Relaxed crystal structures

MnInAl2 (I4/mmm), relaxed in r2SCAN:
{"group": "I4/mmm", "cell": {"a": 4.031, "c": 8.382}, "sites": [["Mn", "2a", 0, 0, 0], ["In", "2b", 0, 0, 0.5], ["Al", "4d", 0, 0.5, 0.25]]}

MnInAl2 (P4/mmm), relaxed in r2SCAN:
{"group": "P4/mmm", "cell": {"a": 2.915, "c": 8.28}, "sites": [["Mn", "1a", 0, 0, 0], ["In", "1b", 0, 0, 0.5], ["Al", "2h", 0.5, 0.5, 0.1996]]}

MnInAl2 (P42/mnm), relaxed in r2SCAN:
{"group": "P4_2/mnm", "cell": {"a": 6.68, "c": 6.565}, "sites": [["Mn", "4f", 0.3621, 0.3621, 0], ["In", "4c", 0, 0.5, 0], ["Al", "8j", 0.1571, 0.1571, 0.2553]]}

MnInAl2 (P4/nmm), relaxed in r2SCAN:
{"group": "P4/nmm", "origin": 1, "cell": {"a": 3.863, "c": 84.184}, "sites": [["Mn", "2c", 0, 0.5, 0], ["Mn", "2c", 0, 0.5, 0.0447], ["Al", "2c", 0, 0.5, 0.9553], ["Mn", "2c", 0, 0.5, 0.0893], ["Mn", "2c", 0, 0.5, 0.9106], ["Mn", "2c", 0, 0.5, 0.8659], ["Al", "2c", 0, 0.5, 0.1342], ["Mn", "2c", 0, 0.5, 0.1792], ["Mn", "2c", 0, 0.5, 0.821], ["Mn", "2c", 0, 0.5, 0.2243], ["Al", "2c", 0, 0.5, 0.7763], ["Mn", "2c", 0, 0.5, 0.7299], ["Al", "2c", 0, 0.5, 0.2713], ["Al", "4f", 0, 0, 0.0212], ["Al", "4f", 0, 0, 0.0681], ["Al", "4f", 0, 0, 0.1107], ["Al", "4f", 0, 0, 0.1576], ["Al", "4f", 0, 0, 0.2004], ["Al", "4f", 0, 0, 0.2473], ["Al", "4f", 0, 0, 0.2941], ["In", "2c", 0, 0.5, 0.6787], ["In", "2c", 0, 0.5, 0.3425], ["In", "2c", 0, 0.5, 0.6367], ["In", "2c", 0, 0.5, 0.3842], ["In", "2c", 0, 0.5, 0.595], ["In", "2c", 0, 0.5, 0.4263], ["In", "2c", 0, 0.5, 0.5526], ["In", "2c", 0, 0.5, 0.4684], ["In", "2c", 0, 0.5, 0.5105]]}

MnInAl2 (Cmcm), relaxed in r2SCAN:
{"group": "Cmcm", "cell": {"a": 3.841, "b": 188.928, "c": 3.839}, "sites": [["Mn", "4c", 0, 0.0056, 0.25], ["Mn", "4c", 0, 0.0251, 0.25], ["Mn", "4c", 0, 0.5364, 0.25], ["Mn", "4c", 0, 0.556, 0.25], ["Mn", "4c", 0, 0.4331, 0.25], ["Mn", "4c", 0, 0.4135, 0.25], ["Mn", "4c", 0, 0.9021, 0.25], ["Mn", "4c", 0, 0.8825, 0.25], ["Mn", "4c", 0, 0.1284, 0.25], ["Mn", "4c", 0, 0.148, 0.25], ["Al", "4c", 0, 0.4952, 0.25], ["Al", "4c", 0, 0.5154, 0.25], ["Al", "4c", 0, 0.9846, 0.25], ["Al", "4c", 0, 0.474, 0.25], ["Al", "4c", 0, 0.9644, 0.25], ["Al", "4c", 0, 0.0462, 0.25], ["Al", "4c", 0, 0.4538, 0.25], ["Al", "4c", 0, 0.9433, 0.25], ["Al", "4c", 0, 0.0662, 0.25], ["Al", "4c", 0, 0.5768, 0.25], ["Al", "4c", 0, 0.9232, 0.25], ["Al", "4c", 0, 0.0874, 0.25], ["Al", "4c", 0, 0.597, 0.25], ["Al", "4c", 0, 0.1077, 0.25], ["Al", "4c", 0, 0.3924, 0.25], ["Al", "4c", 0, 0.6182, 0.25], ["Al", "4c", 0, 0.3723, 0.25], ["Al", "4c", 0, 0.6382, 0.25], ["Al", "4c", 0, 0.8617, 0.25], ["Al", "4c", 0, 0.351, 0.25], ["In", "4c", 0, 0.6603, 0.25], ["In", "4c", 0, 0.8309, 0.25], ["In", "4c", 0, 0.6789, 0.25], ["In", "4c", 0, 0.8118, 0.25], ["In", "4c", 0, 0.6978, 0.25], ["In", "4c", 0, 0.7927, 0.25], ["In", "4c", 0, 0.7168, 0.25], ["In", "4c", 0, 0.7738, 0.25], ["In", "4c", 0, 0.7358, 0.25], ["In", "4c", 0, 0.7548, 0.25]]}

MnAl2 (I41/amd), relaxed in r2SCAN:
{"group": "I4_1/amd", "origin": 1, "cell": {"a": 3.82, "c": 23.247}, "sites": [["Mn", "8e", 0, 0, 0.08], ["Al", "8e", 0, 0, 0.25], ["Al", "8e", 0, 0, 0.4138]]}

MnInAl2 (P4/nmm), relaxed in r2SCAN:
{"group": "P4/nmm", "origin": 1, "cell": {"a": 3.874, "c": 92.903}, "sites": [["Mn", "2c", 0, 0.5, 0.0212], ["Mn", "2c", 0, 0.5, 0.0616], ["Mn", "2c", 0, 0.5, 0.938], ["Mn", "2c", 0, 0.5, 0.8977], ["Mn", "2c", 0, 0.5, 0.1428], ["Mn", "2c", 0, 0.5, 0.8573], ["Mn", "2c", 0, 0.5, 0.1832], ["Mn", "2c", 0, 0.5, 0.2234], ["Mn", "2c", 0, 0.5, 0.7763], ["Mn", "2c", 0, 0.5, 0.7362], ["Al", "2a", 0, 0, 0], ["Al", "2c", 0, 0.5, 0.9788], ["Al", "2c", 0, 0.5, 0.1023], ["Al", "2c", 0, 0.5, 0.8169], ["Al", "2c", 0, 0.5, 0.2644], ["Al", "2c", 0, 0.5, 0.6935], ["Al", "4f", 0, 0, 0.0423], ["Al", "4f", 0, 0, 0.0811], ["Al", "4f", 0, 0, 0.1235], ["Al", "4f", 0, 0, 0.162], ["Al", "4f", 0, 0, 0.2044], ["Al", "4f", 0, 0, 0.2428], ["Al", "4f", 0, 0, 0.2854], ["In", "2c", 0, 0.5, 0.3185], ["In", "2c", 0, 0.5, 0.6614], ["In", "2c", 0, 0.5, 0.3569], ["In", "2c", 0, 0.5, 0.6238], ["In", "2c", 0, 0.5, 0.3954], ["In", "2c", 0, 0.5, 0.5855], ["In", "2c", 0, 0.5, 0.4334], ["In", "2c", 0, 0.5, 0.5476], ["In", "2c", 0, 0.5, 0.4714], ["In", "2c", 0, 0.5, 0.5096]]}

MnInAl2 (I4/mcm), relaxed in r2SCAN:
{"group": "I4/mcm", "cell": {"a": 6.847, "c": 12.16}, "sites": [["Mn", "8f", 0, 0, 0.1354], ["In", "8h", 0.1651, 0.6651, 0], ["Al", "16l", 0.3545, 0.8545, 0.1752]]}

MnInAl2 (P4/nmm), relaxed in r2SCAN:
{"group": "P4/nmm", "origin": 1, "cell": {"a": 3.835, "c": 9.968}, "sites": [["Mn", "2c", 0, 0.5, -0.0046], ["Al", "4f", 0, 0, 0.1773], ["In", "2c", 0, 0.5, 0.4111]]}

MnInAl2 (P4/nmm), relaxed in r2SCAN:
{"group": "P4/nmm", "origin": 2, "cell": {"a": 3.893, "c": 46.314}, "sites": [["Mn", "2c", 0.25, 0.25, 0.0002], ["Mn", "2c", 0.25, 0.25, 0.0808], ["Mn", "2c", 0.25, 0.25, 0.1614], ["Mn", "2c", 0.25, 0.25, 0.7573], ["Mn", "2c", 0.25, 0.25, 0.8384], ["In", "2c", 0.25, 0.25, 0.332], ["In", "2c", 0.25, 0.25, 0.4068], ["In", "2c", 0.25, 0.25, 0.4814], ["In", "2c", 0.25, 0.25, 0.5558], ["In", "2c", 0.25, 0.25, 0.6316], ["Al", "2c", 0.25, 0.25, 0.2422], ["Al", "2c", 0.25, 0.25, 0.9193], ["Al", "4f", 0.75, 0.25, 0.0383], ["Al", "4f", 0.75, 0.25, 0.123], ["Al", "4f", 0.75, 0.25, 0.2], ["Al", "4f", 0.75, 0.25, 0.2839]]}
